Relaxed point defects in Nb3SeS3 (P63/m)

Each is one defect in a periodic cell, named by the atoms that it adds and removes. Nearby atoms may have rearranged, and its site needn't be the most stable one. Unless it was free, the lattice is the bulk crystal's, which may come from another functional.

One interstitial He atom (HeNb24S24Se8), relaxed in r2SCAN+rVV10 with the lattice free:
57
Lattice="-4.898 -8.4832 0 -9.7954 -0.0003 0 0 0 -13.6957" pbc="T T T"
S -8.096 -7.918 -12.798
Nb -10.576 -7.571 -12.798
S -12.745 -6.011 -12.798
Nb -7.83 -5.26 -12.798
Nb -11.204 -4.036 -12.798
S -8.769 -2.938 -12.799
Se -4.973 -2.795 -12.798
Se -9.87 -5.622 -11.086
S -6.074 -5.477 -11.086
Nb -3.639 -4.381 -11.086
Nb -7.014 -3.156 -11.087
S -2.098 -2.408 -11.086
Nb -4.264 -0.847 -11.087
S -6.745 -0.499 -11.086
S -8.097 -7.918 -9.374
Nb -10.577 -7.571 -9.374
S -12.744 -6.01 -9.374
Nb -7.829 -5.261 -9.374
Nb -11.203 -4.036 -9.374
S -8.768 -2.939 -9.374
Se -4.973 -2.795 -9.374
Se -9.87 -5.623 -7.662
S -6.074 -5.478 -7.662
Nb -3.639 -4.381 -7.662
Nb -7.013 -3.156 -7.662
S -2.098 -2.407 -7.662
Nb -4.265 -0.847 -7.662
S -6.745 -0.499 -7.662
S -12.745 -6.01 -5.95
S -8.768 -2.94 -5.95
Se -4.973 -2.795 -5.95
S -8.098 -7.918 -5.95
Nb -10.578 -7.571 -5.95
Nb -7.829 -5.262 -5.95
Nb -11.204 -4.036 -5.95
Se -9.87 -5.623 -4.239
S -6.073 -5.479 -4.238
Nb -3.639 -4.381 -4.238
Nb -7.013 -3.158 -4.239
S -2.098 -2.406 -4.238
Nb -4.266 -0.847 -4.239
S -6.747 -0.5 -4.238
S -8.101 -7.917 -2.527
Nb -10.579 -7.571 -2.527
S -12.742 -6.008 -2.526
Nb -7.829 -5.262 -2.527
Nb -11.203 -4.035 -2.526
S -8.768 -2.943 -2.527
Se -4.972 -2.795 -2.526
He -4.972 -8.445 -1.744
Se -9.87 -5.623 -0.814
S -6.074 -5.475 -0.814
Nb -3.639 -4.382 -0.813
Nb -7.014 -3.156 -0.814
S -2.1 -2.409 -0.814
Nb -4.264 -0.847 -0.814
S -6.743 -0.5 -0.814
